Relaxed structures from a DFT study of F on O's site in a stack of amorphous HfO2 between Pt(111) electrodes

They can include metastable forms and reference structures, such as a clean host or a free molecule. Learned potentials proposed many of the starting structures, and made any amorphous part.

A periodic cell (FHf46O91Pt75), relaxed in r2SCAN:
213
Lattice="10.0476 0 0 0.3865 10.0402 0 -0.5314 -0.224 28.2501" pbc="T T T"
Pt 9.035 7.303 0.035
Pt 7.059 9.311 0.029
Pt 9.794 9.922 0.011
Pt 4.58 1.186 0.142
Pt 5.391 3.789 0.13
Pt 6.264 6.418 0.084
Pt 3.562 5.838 0.155
Pt 8.966 1.483 2.241
Pt 9.779 4.158 2.172
Pt 5.864 8.153 2.247
Pt 6.253 0.84 2.282
Pt 1.566 2.097 2.329
Pt 7.058 3.518 2.263
Pt 7.817 6.153 2.28
Pt 8.558 8.845 2.287
Pt 3.479 0.08 2.362
Pt 4.25 2.795 2.416
Pt 2.375 4.794 2.368
Pt 5.076 5.47 2.415
Pt 0.475 6.797 2.35
Pt 3.142 7.496 2.371
Pt 1.203 9.456 2.373
Pt 7.821 0.349 4.531
Pt 5.895 2.361 4.519
Pt 8.61 3.062 4.492
Pt 6.672 5.037 4.549
Pt 5.486 9.714 4.499
Pt 0.428 1.065 4.595
Pt 3.12 1.705 4.611
Pt 1.209 3.785 4.589
Pt 3.898 4.412 4.648
Pt 9.355 5.716 4.603
Pt 4.709 7.077 4.595
Pt 7.417 7.702 4.552
Pt 1.956 6.435 4.713
Pt 10.078 8.384 4.657
Pt 2.694 9.054 4.679
Pt 4.761 1.22 6.727
Pt 7.478 1.927 6.755
Pt 5.537 3.895 6.75
Pt 8.223 4.639 6.838
Pt 6.272 6.6 6.826
Pt 4.364 8.642 6.801
Pt 7.094 9.288 6.795
Pt 9.367 -0.034 6.904
Pt 1.996 0.614 6.88
Pt 0.078 2.669 6.869
Pt 2.763 3.319 6.858
Pt 3.568 5.976 6.883
Pt 8.97 7.318 6.904
Pt 0.849 5.318 7.058
Pt 1.546 8.002 7.112
Pt 4.386 2.738 8.971
Pt 3.663 0.155 9.095
Pt 6.328 0.809 9.074
Pt 1.683 2.237 9.124
Pt 7.111 3.435 9.082
Pt 5.235 5.424 9.052
Pt 3.324 7.553 9.112
Pt 9.002 1.51 9.215
Pt 7.851 6.258 9.152
Pt 5.958 8.212 9.161
Pt 9.723 4.214 9.312
Pt 2.404 4.947 9.264
Pt 0.474 6.98 9.446
Pt 8.609 8.912 9.357
Pt 1.351 9.638 9.363
O 5.307 4.711 11.057
O 2.89 5.167 11.291
O 0.952 0.133 11.425
O 9.284 4.266 11.354
Hf 3.85 3.153 11.508
O 9.911 6.819 11.548
Hf 4.856 6.664 11.633
Hf 8.963 0.85 11.832
Hf 7.191 4.106 11.832
F 3.327 8.066 11.827
O 3.717 1.038 11.947
Hf 7.887 7.993 12.093
Hf 1.26 8.216 12.11
O 5.822 8.389 12.06
O 7.124 0.022 12.152
Hf 0.988 4.93 12.225
O 6.925 6.133 12.276
O 7.948 2.397 12.579
O 2.142 3.15 12.588
O 5.445 2.956 12.726
O 9.588 9.019 12.94
Hf 5.251 0.222 13.1
O 0.108 1.69 13.278
O 1.789 6.549 13.286
Hf 2.063 1.159 13.361
O 4.626 6.421 13.6
O 2.012 9.11 13.815
O 7.258 4.277 14.013
O 0.099 4.48 13.994
O 7.747 7.735 14.125
O 3.96 1.578 14.358
Hf 8.836 2.821 14.435
O 4.572 9.128 14.46
Hf 6.502 6.132 14.624
Hf 3.185 7.544 14.596
O 6.373 0.888 14.729
Hf 5.559 2.883 14.836
Hf 9.376 8.861 15.143
O 8.909 0.945 15.372
O 1.831 1.282 15.388
O 0.273 7.158 15.489
O 5.043 4.607 15.597
Hf 0.786 5.34 15.767
O 2.7 5.822 15.808
Hf 3.667 0.272 16.148
O 7.316 2.905 16.121
O 5.401 7.039 16.137
O 9.809 3.404 16.202
O 7.717 6.013 16.298
O 3.107 8.387 16.452
O 7.975 8.9 16.556
O 4.904 1.919 16.662
Hf 7.004 0.847 16.805
O 0.519 9.376 16.772
Hf 0.43 1.413 16.9
Hf 4.217 5.679 17.23
Hf 8.24 4.419 17.405
O 5.724 9.554 17.444
Hf 6.763 7.639 17.631
O 2.149 0.497 17.729
O 0.23 5.268 17.741
O 8.716 1.259 17.916
Hf 1.758 8.429 17.999
O 3.26 4.054 18.145
O 6.038 4.43 18.09
Hf 4.824 2.799 18.5
O 0.943 2.701 18.605
O 2.534 6.494 18.575
O 5.092 6.868 18.741
O 6.544 1.607 18.838
O 7.806 6.186 18.894
O 8.34 3.748 19.248
O 4.082 1.128 19.331
Hf 1.461 4.625 19.346
O 7.391 8.588 19.441
O 0.331 7.989 19.522
Hf 2.12 1.326 19.666
O 2.791 8.921 19.679
O 0.243 0.525 19.943
Hf 8.601 1.823 19.896
Hf 5.752 0.073 20.049
Hf 6.622 4.751 20.131
Hf 3.731 7.137 20.302
O 4.966 3.59 20.376
Hf 8.735 7.3 20.417
O 2.316 3.038 20.775
O 0.118 5.395 20.85
O 2.646 5.481 20.99
O 7.438 0.713 21.104
O 5.076 8.585 21.199
Hf 1.249 9.054 21.209
O 5.127 5.892 21.329
O 7.344 3.271 21.372
O 9.733 2.539 21.512
O 7.683 5.84 21.543
O 2.323 0.541 21.642
O 5.046 1.086 21.7
Hf 3.808 3.984 22.033
O 0.024 7.702 22.091
O 2.632 7.765 22.071
O 7.765 8.338 22.21
Hf 8.957 4.263 22.339
Hf 6.206 7.166 22.469
Hf 6.649 1.833 22.75
Hf 1.158 1.921 22.748
Hf 1.352 6.138 22.688
O 0.097 0.095 22.776
Hf 3.892 -0.126 22.888
O 0.96 4.081 23.042
O 5.499 3.575 23.25
O 3.009 2.582 23.339
O 3.042 5.253 23.697
O 9.401 5.769 23.668
Hf 9.176 8.859 23.736
O 5.171 8.309 23.816
O 8.055 3.178 23.912
O 7.811 0.617 23.963
O 5.167 0.923 24.101
O 6.307 6.047 24.111
O 2.492 0.019 24.357
O 0.889 7.567 24.59
O 0.698 2.309 24.763
Hf 2.304 3.794 24.918
Hf 6.154 4.287 25.087
O 8.064 7.755 25.146
Hf 8.89 1.736 25.346
O -0.345 -0.136 25.466
Hf 9.377 6.18 25.594
Hf 5.854 7.632 25.582
Hf 1.927 8.96 25.648
O 4.257 3.301 25.68
Hf 5.062 1.344 25.991
O 6.824 2.262 26.025
O 0.985 4.986 25.967
O 7.973 4.772 26.055
O 3.795 8.145 26.181
O 6.251 9.504 26.301
O 5.429 5.809 26.368
Pt -0.398 2.265 28.028
Pt 7.886 4.446 28.134
Pt 0.493 4.949 28.112
Pt 1.46 0.282 28.171
Pt 6.998 1.812 28.227
Pt 2.21 2.904 28.235
Pt 1.074 7.665 28.201
Pt 3.746 8.279 28.24

A periodic cell (FHf46O91Pt75), relaxed in r2SCAN:
213
Lattice="10.0476 0 0 0.3865 10.0402 0 -0.5314 -0.224 28.2501" pbc="T T T"
Pt 9.02 7.316 0.028
Pt 7.048 9.317 0.027
Pt 4.58 1.177 0.124
Pt 5.387 3.782 0.102
Pt 3.573 5.841 0.122
Pt 6.261 6.414 0.064
Pt 8.938 1.478 2.235
Pt 9.737 4.142 2.159
Pt 5.843 8.141 2.238
Pt 3.468 0.063 2.346
Pt 6.235 0.827 2.296
Pt 1.544 2.081 2.306
Pt 7.024 3.497 2.26
Pt 2.342 4.77 2.313
Pt 7.791 6.14 2.256
Pt 0.448 6.784 2.317
Pt 3.119 7.48 2.336
Pt 8.534 8.841 2.295
Pt 1.181 9.449 2.338
Pt 4.237 2.778 2.389
Pt 5.052 5.461 2.383
Pt 5.843 2.339 4.544
Pt 8.55 3.022 4.502
Pt 1.16 3.752 4.542
Pt 6.626 5.024 4.516
Pt 7.387 7.7 4.55
Pt 5.455 9.694 4.521
Pt 7.765 0.319 4.568
Pt 0.389 1.031 4.565
Pt 3.094 1.678 4.581
Pt 3.862 4.39 4.587
Pt 9.299 5.7 4.568
Pt 1.912 6.406 4.642
Pt 4.671 7.075 4.578
Pt 10.049 8.369 4.627
Pt 2.678 9.024 4.649
Pt 5.476 3.9 6.748
Pt 1.957 0.58 6.832
Pt 4.695 1.207 6.762
Pt 7.392 1.905 6.792
Pt 0.02 2.623 6.83
Pt 2.737 3.278 6.791
Pt 8.147 4.596 6.807
Pt 3.502 5.973 6.803
Pt 6.246 6.603 6.768
Pt 0.772 5.285 6.944
Pt 8.928 7.304 6.902
Pt 4.309 8.603 6.854
Pt 7.002 9.248 6.896
Pt 9.697 9.979 6.877
Pt 1.518 7.976 7.037
Pt 4.34 2.775 9.026
Pt 5.129 5.484 8.984
Pt 3.595 0.142 9.092
Pt 6.269 0.82 9.11
Pt 1.624 2.18 9.059
Pt 2.385 4.856 9.07
Pt 7.789 6.176 9.112
Pt 8.93 1.478 9.189
Pt 6.991 3.468 9.157
Pt 9.664 4.14 9.215
Pt 3.191 7.504 9.187
Pt 5.916 8.168 9.243
Pt 8.589 8.875 9.345
Pt 1.288 9.582 9.307
Pt 0.423 6.892 9.357
O 2.788 4.915 11.074
O 9.341 4.149 11.263
O 5.917 7.705 11.275
O 0.9 0.129 11.363
Hf 3.896 3.049 11.575
Hf 4.245 6.483 11.646
O 10.027 6.757 11.559
O 5.21 4.708 11.729
Hf 8.891 0.734 11.794
Hf 7.181 4.035 11.867
F 3.473 8.458 11.928
O 3.651 0.992 11.983
Hf 7.916 7.778 12.005
Hf 0.95 4.856 12.132
Hf 1.33 8.24 12.058
O 7.349 9.889 12.104
O 7.999 2.325 12.543
O 7.474 5.908 12.528
O 2.155 3.11 12.616
O 5.538 2.534 12.73
O 2.269 6.528 12.919
O 9.572 8.956 12.853
Hf 5.305 0.422 13.142
O 0.089 1.595 13.26
Hf 2.044 1.14 13.362
O 4.831 6.708 13.585
O 1.93 9.062 13.837
O 0.139 4.458 13.939
O 7.176 4.087 14.062
O 7.616 7.867 14.068
O 3.904 1.718 14.428
Hf 8.845 2.756 14.428
O 4.538 9.3 14.457
Hf 6.594 6.116 14.576
Hf 3.286 7.637 14.577
O 6.399 0.917 14.786
Hf 5.574 2.903 14.904
Hf 9.361 8.823 15.069
O 0.267 7.086 15.153
O 8.916 0.919 15.385
O 1.799 1.229 15.399
O 5.022 4.658 15.554
Hf 0.797 5.335 15.726
O 2.7 5.911 15.75
Hf 3.578 0.384 16.141
O 7.339 2.883 16.212
O 9.837 3.374 16.172
O 7.829 5.986 16.216
O 5.488 7.059 16.154
O 3.188 8.434 16.465
O 7.993 8.876 16.529
O 4.929 1.885 16.699
O 0.54 9.276 16.712
Hf 7.018 0.82 16.86
Hf 0.387 1.377 16.914
Hf 4.237 5.739 17.199
Hf 8.265 4.421 17.388
O 2.105 0.506 17.739
O 0.27 5.302 17.688
Hf 6.813 7.647 17.658
O 5.855 9.558 17.687
O 8.731 1.156 17.963
Hf 1.798 8.436 18.001
O 3.279 4.09 18.101
O 6.062 4.466 18.064
Hf 4.84 2.844 18.508
O 0.94 2.721 18.591
O 2.57 6.52 18.552
O 5.125 6.867 18.752
O 6.571 1.676 18.865
O 7.855 6.184 18.868
O 8.378 3.753 19.233
O 4.077 1.169 19.298
Hf 1.486 4.646 19.329
O 0.384 7.997 19.521
O 7.461 8.564 19.492
Hf 2.128 1.365 19.67
O 2.831 8.943 19.682
Hf 8.617 1.836 19.921
Hf 5.771 0.065 19.973
O 0.267 0.544 19.963
Hf 6.658 4.766 20.112
Hf 3.767 7.157 20.301
O 4.989 3.625 20.368
Hf 8.793 7.292 20.424
O 2.343 3.088 20.74
O 0.136 5.401 20.828
O 2.661 5.519 20.982
O 7.455 0.706 21.092
O 5.117 8.594 21.184
Hf 1.288 9.072 21.208
O 5.15 5.903 21.333
O 7.375 3.276 21.353
O -0.29 2.544 21.533
O 7.708 5.845 21.53
O 2.347 0.576 21.637
O 5.063 1.089 21.658
Hf 3.832 4.018 22.027
O 0.068 7.715 22.084
O 2.679 7.798 22.083
O 7.812 8.334 22.232
Hf 8.982 4.276 22.342
Hf 6.239 7.182 22.459
Hf 6.659 1.83 22.718
Hf 1.385 6.161 22.696
O 0.133 0.099 22.786
Hf 1.181 1.929 22.769
Hf 3.922 -0.12 22.856
O 0.985 4.105 23.037
O 5.52 3.588 23.225
O 3.028 2.615 23.327
O 3.07 5.277 23.698
O 9.423 5.794 23.658
Hf 9.2 8.873 23.732
O 5.201 8.322 23.804
O 7.835 0.634 23.947
O 8.065 3.199 23.904
O 5.19 0.936 24.074
O 6.339 6.059 24.098
O 2.525 0.049 24.342
O 0.916 7.585 24.582
O 0.716 2.328 24.765
Hf 2.331 3.812 24.919
Hf 6.18 4.293 25.062
O 8.085 7.773 25.153
Hf 8.9 1.753 25.338
O -0.328 -0.116 25.469
Hf 9.39 6.197 25.588
Hf 5.874 7.64 25.57
Hf 1.955 8.987 25.629
O 4.283 3.311 25.664
Hf 5.074 1.349 25.968
O 6.837 2.268 26.011
O 7.992 4.785 26.037
O 0.996 5 25.953
O 3.809 8.155 26.162
O 5.444 5.813 26.344
O 6.261 9.514 26.294
Pt -0.399 2.272 28.015
Pt 7.907 4.455 28.114
Pt 0.515 4.956 28.082
Pt 1.455 0.282 28.156
Pt 7.001 1.827 28.221
Pt 2.21 2.897 28.197
Pt 1.061 7.668 28.177
Pt 3.743 8.283 28.219
Pt 9.247 9.706 28.24
